Relaxed surfaces of MoMgB4 (Immm)

Miller indices refer to the conventional cell with roughly a = 3.0 Å, b = 5.3 Å, c = 6.5 Å. A slab's termination, or an adsorbate's site, needn't be the most stable one. Unless it was free, the lattice is the bulk crystal's, which may come from another functional.

A (112) slab (20 B, 5 Mg and 5 Mo atoms), relaxed in r2SCAN:
30
Lattice="4.5014 0 0 -2.067 5.713 0 0 0 23.4976" pbc="T T F"
B 3.319 1.2 7.381
B 2.186 3.98 7.429
Mg -0.002 4.855 7.397
Mo 1.067 2.016 7.784
B 3.3 2.79 7.794
B 2.243 5.626 7.81
B 0.85 0.253 9.315
B -0.189 3.148 9.347
Mg 3.087 1.079 9.703
Mo 2.003 3.923 9.76
B 0.806 1.904 10.016
B -0.238 4.762 9.991
B 1.86 2.225 11.414
B 0.802 5.088 11.413
Mo 0.615 0.196 11.749
Mg -0.418 3.052 11.749
B 2.862 1.016 12.085
B 1.804 3.879 12.083
B 3.903 1.342 13.506
B 2.858 4.2 13.481
Mo 1.662 2.181 13.737
Mg 0.577 5.025 13.795
B 0.381 0.139 14.182
B -0.648 2.956 14.15
B 1.422 0.478 15.688
B 0.365 3.314 15.704
Mo 2.597 4.088 15.714
Mg 3.667 1.249 16.101
B 1.478 2.124 16.068
B 0.346 4.904 16.117

A (112) slab with H added as an adsorbate (40 B, 1 H, 10 Mg and 10 Mo atoms), relaxed in r2SCAN with the first 32 atoms held:
61
Lattice="2.4343 5.713 0 -6.5684 5.713 0 0 0 23.4976" pbc="T T F"
B -1.183 1.2 6.131
Mg -4.504 4.855 6.147
Mg -0.002 4.855 6.147
B -3.25 6.913 6.131
B -2.315 3.98 6.179
B -4.382 9.693 6.179
B -1.202 2.79 6.544
Mo -5.501 7.729 6.534
Mo -1 7.729 6.534
B -3.269 8.503 6.544
B -2.259 5.626 6.56
B 2.243 5.626 6.56
B -0.189 3.148 8.097
B -5.719 5.966 8.065
B -1.218 5.966 8.065
B -2.256 8.861 8.097
Mo -2.499 3.923 8.51
Mg -3.481 6.792 8.453
Mg 1.02 6.792 8.453
Mo -4.566 9.636 8.51
B -4.74 4.762 8.741
B -0.238 4.762 8.741
B 0.806 1.904 8.766
B -1.261 7.617 8.766
B -3.699 5.088 10.163
B 0.802 5.088 10.163
B -4.708 7.938 10.164
B -0.207 7.938 10.164
Mg -0.418 3.052 10.499
Mo -5.953 5.909 10.499
Mo -1.452 5.909 10.499
Mg -2.486 8.765 10.499
B -2.698 3.879 10.837
B -3.708 6.724 10.84
B 0.799 6.726 10.831
B -4.758 9.596 10.83
B -0.593 1.337 12.246
B -1.648 4.211 12.229
B -3.708 9.911 12.233
B -2.666 7.055 12.256
Mg 0.582 5.029 12.546
Mo -4.897 7.908 12.465
Mo -0.399 7.895 12.501
Mg -3.919 5.028 12.615
B -0.642 2.946 12.901
B -6.174 5.854 12.936
B -1.69 5.856 12.946
B -2.698 8.679 12.907
Mo -1.8 4.038 14.448
B -5.141 6.182 14.392
B -0.642 6.18 14.428
B -1.699 9.021 14.39
B 0.371 3.303 14.473
Mo -4.026 9.797 14.466
Mg -2.9 6.99 14.841
B -5.077 7.817 14.806
B -0.608 7.838 14.827
Mg -0.83 1.232 14.879
B 0.384 4.902 14.867
B -4.163 4.901 14.995
H -3.573 5.077 16.073

A (112) slab with H added as an adsorbate (40 B, 1 H, 10 Mg and 10 Mo atoms), relaxed in r2SCAN with the first 32 atoms held:
61
Lattice="2.4343 5.713 0 -6.5684 5.713 0 0 0 23.4976" pbc="T T F"
B -1.183 1.2 6.131
Mg -4.504 4.855 6.147
Mg -0.002 4.855 6.147
B -3.25 6.913 6.131
B -2.315 3.98 6.179
B -4.382 9.693 6.179
B -1.202 2.79 6.544
Mo -5.501 7.729 6.534
Mo -1 7.729 6.534
B -3.269 8.503 6.544
B -2.259 5.626 6.56
B 2.243 5.626 6.56
B -0.189 3.148 8.097
B -5.719 5.966 8.065
B -1.218 5.966 8.065
B -2.256 8.861 8.097
Mo -2.499 3.923 8.51
Mg -3.481 6.792 8.453
Mg 1.02 6.792 8.453
Mo -4.566 9.636 8.51
B -4.74 4.762 8.741
B -0.238 4.762 8.741
B 0.806 1.904 8.766
B -1.261 7.617 8.766
B -3.699 5.088 10.163
B 0.802 5.088 10.163
B -4.708 7.938 10.164
B -0.207 7.938 10.164
Mg -0.418 3.052 10.499
Mo -5.953 5.909 10.499
Mo -1.452 5.909 10.499
Mg -2.486 8.765 10.499
B -2.694 3.879 10.833
B -3.708 6.735 10.834
B 0.798 6.732 10.831
B -4.763 9.595 10.835
B -0.599 1.347 12.25
B -1.639 4.199 12.23
B -3.706 9.913 12.231
B -2.665 7.056 12.254
Mg -3.925 5.026 12.55
Mg 0.577 5.035 12.547
Mo -4.905 7.894 12.518
Mo -0.395 7.894 12.479
B -0.634 2.957 12.908
B -6.193 5.866 12.946
B -1.679 5.851 12.926
B -2.71 8.667 12.906
B 0.354 3.309 14.411
B -5.17 6.189 14.429
B -0.644 6.189 14.43
Mo -3.973 9.881 14.441
Mo -1.911 4.093 14.456
B -1.711 9.036 14.453
Mg -2.882 6.921 14.792
B -0.612 7.841 14.822
Mg -0.859 1.255 14.905
B -4.17 4.912 14.892
B 0.372 4.908 14.876
B -5.152 7.823 14.897
H -4.273 8.212 15.735

A (112) slab with N added as an adsorbate (40 B, 10 Mg, 10 Mo and 1 N atoms), relaxed in r2SCAN with the first 32 atoms held:
61
Lattice="2.4343 5.713 0 -6.5684 5.713 0 0 0 23.4976" pbc="T T F"
B -1.183 1.2 6.131
Mg -4.504 4.855 6.147
Mg -0.002 4.855 6.147
B -3.25 6.913 6.131
B -2.315 3.98 6.179
B -4.382 9.693 6.179
B -1.202 2.79 6.544
Mo -5.501 7.729 6.534
Mo -1 7.729 6.534
B -3.269 8.503 6.544
B -2.259 5.626 6.56
B 2.243 5.626 6.56
B -0.189 3.148 8.097
B -5.719 5.966 8.065
B -1.218 5.966 8.065
B -2.256 8.861 8.097
Mo -2.499 3.923 8.51
Mg -3.481 6.792 8.453
Mg 1.02 6.792 8.453
Mo -4.566 9.636 8.51
B -4.74 4.762 8.741
B -0.238 4.762 8.741
B 0.806 1.904 8.766
B -1.261 7.617 8.766
B -3.699 5.088 10.163
B 0.802 5.088 10.163
B -4.708 7.938 10.164
B -0.207 7.938 10.164
Mg -0.418 3.052 10.499
Mo -5.953 5.909 10.499
Mo -1.452 5.909 10.499
Mg -2.486 8.765 10.499
B -2.695 3.883 10.832
B -3.706 6.729 10.83
B 0.796 6.724 10.839
B -4.763 9.597 10.84
B -1.652 4.201 12.237
B -2.664 7.06 12.247
B -3.715 9.912 12.25
B -0.606 1.333 12.264
Mg -3.927 5.038 12.528
Mo -4.892 7.909 12.496
Mo -0.4 7.909 12.471
Mg 0.57 5.035 12.594
B -0.631 2.956 12.901
B -1.678 5.865 12.934
B -2.69 8.662 12.895
B -6.181 5.854 12.951
B 0.353 3.295 14.324
B -5.079 6.224 14.348
B -0.691 6.201 14.387
B -1.706 9.05 14.413
Mo -1.985 4.084 14.48
Mo -4.023 9.858 14.592
B -4.075 4.95 14.833
B -0.579 7.831 14.801
B -5.089 7.865 14.813
Mg -2.891 6.994 14.892
B 0.319 4.911 15.04
Mg -0.797 1.351 15.132
N 1.478 5.144 15.852
